Relaxed structures: CaCdPI

In CaCdPI at 1 GPa, every P atom was replaced by Sb or Bi. Each began in the structure of CaCdPI, and the atoms and the lattice relaxed at 1 GPa within its symmetry.

CaCdPI (Pmm2), at 1 GPa, relaxed in r2SCAN (VASP):
{"group": "Pmm2", "cell": {"a": 4.474, "b": 4.668, "c": 6.75}, "sites": [["Ca", "1d", 0.5, 0.5, 0.1252], ["Cd", "1a", 0, 0, 0.4875], ["I", "1b", 0, 0.5, 0.8127], ["P", "1c", 0.5, 0, 0.3384]]}

CaCdSbI (Pmm2), at 1 GPa, relaxed in r2SCAN (VASP):
{"group": "Pmm2", "cell": {"a": 4.935, "b": 5.383, "c": 6.175}, "sites": [["Ca", "1d", 0.5, 0.5, 0.1049], ["Cd", "1a", 0, 0, 0.5151], ["I", "1b", 0, 0.5, 0.8117], ["Sb", "1c", 0.5, 0, 0.332]]}
